Relaxed surfaces of GaInSeTe (R3m)

Miller indices refer to the conventional cell with roughly a = 4.1 Å, c = 25.8 Å. A slab's termination, or an adsorbate's site, needn't be the most stable one. Unless it was free, the lattice is the bulk crystal's, which may come from another functional.

A (0001) slab (2 Ga, 2 In, 2 Se and 2 Te atoms), relaxed in r2SCAN with the first 4 atoms held:
8
Lattice="4.0681 0 0 -2.0341 3.5231 0 0 0 28.2073" pbc="T T F"
In 2.034 1.174 11.055
Se 0 0 12.305
Te 0 2.349 15.903
Ga 0 0 17.167
Te 0 0 7.169
Ga 2.034 1.174 8.436
In 0 0 19.786
Se 0 2.349 21.025

A (11-20) slab (7 Ga, 7 In, 7 Se and 7 Te atoms), relaxed in r2SCAN:
28
Lattice="7.0462 0 0 2.3487 8.7326 0 0 0 26.5444" pbc="T T F"
Te 4.772 7.484 7.008
Se 2.368 3.979 7.108
In 7.395 2.625 7.684
Ga 2.707 8.721 7.707
Ga 3.444 0.048 9.087
In 3.471 2.687 9.097
Se 5.79 3.98 9.245
Te 8.098 7.39 9.21
Ga 6.96 0 11.239
Se 2.281 3.841 11.233
Te 4.636 7.525 11.196
In 6.96 2.638 11.266
Ga 3.435 0.008 13.272
In 3.44 2.617 13.272
Se 5.784 3.898 13.272
Te 8.137 7.462 13.272
Ga 6.96 0 15.306
In 6.96 2.638 15.278
Se 2.281 3.841 15.311
Te 4.636 7.525 15.349
Se 5.79 3.98 17.299
Te 8.098 7.39 17.334
In 3.471 2.687 17.447
Ga 3.444 0.048 17.457
Ga 2.707 8.721 18.837
In 7.395 2.625 18.86
Se 2.368 3.979 19.436
Te 4.772 7.484 19.536

A (1 0 -1 10) slab (7 Ga, 7 In, 7 Se and 7 Te atoms), relaxed in r2SCAN with the first 12 atoms held:
28
Lattice="4.0681 0 0 0 14.6346 0 0 0 28.9717" pbc="T T F"
Se 0 3.765 11.375
In 2.034 2.077 11.676
Ga 0 12.32 11.677
Te 2.034 12.508 13.393
Se 2.034 6.592 13.477
Ga 2.034 0.513 13.779
In 0 4.904 13.779
Te 0 0.701 15.495
Se 0 9.419 15.579
Ga 0 3.34 15.882
In 2.034 7.731 15.881
Te 2.034 3.528 17.597
Se 0 12.689 7.168
Ga 0 8.412 7.39
In 2.034 11.117 7.887
Te 2.034 6.961 8.681
Se 2.034 0.936 9.243
In 0 13.916 9.582
Ga 2.034 9.307 9.816
Te 0 9.624 11.466
Se 2.034 12.234 17.946
Ga 2.034 6.194 18.026
In 0 10.558 17.983
Te 0 6.376 19.74
Ga 0 9.039 20.088
In 2.034 12.399 20.671
Se 0 13.676 21.459
Te 2.034 9.65 21.67

A (01-18) slab (7 Ga, 7 In, 7 Se and 7 Te atoms), relaxed in r2SCAN with the first 12 atoms held:
28
Lattice="4.0681 0 0 0 12.8267 0 0 0 30.4461" pbc="T T F"
In 0 9.466 11.967
Te 0 3.38 12.319
Ga 2.034 5.101 12.446
Se 2.034 9.456 13.682
In 2.034 6.885 14.366
Te 2.034 0.799 14.718
Ga 0 2.521 14.845
Se 0 6.876 16.08
In 0 4.305 16.764
Te 0 11.046 17.117
Ga 2.034 12.767 17.243
Se 2.034 4.295 18.479
In 0 0.214 7.105
Te 0 8.67 7.48
Ga 2.034 10.304 8.05
Se 2.034 1.608 8.492
Te 2.034 5.984 9.89
In 2.034 12.256 9.869
Ga 0 7.701 10.02
Se 0 12.113 11.524
In 2.034 1.724 19.188
Ga 0 10.279 19.669
Te 2.034 8.62 20.035
Se 0 1.84 20.892
In 0 12.092 21.521
Ga 2.034 9.186 22.709
Se 2.034 11.632 23.144
Te 0 8.051 23.81
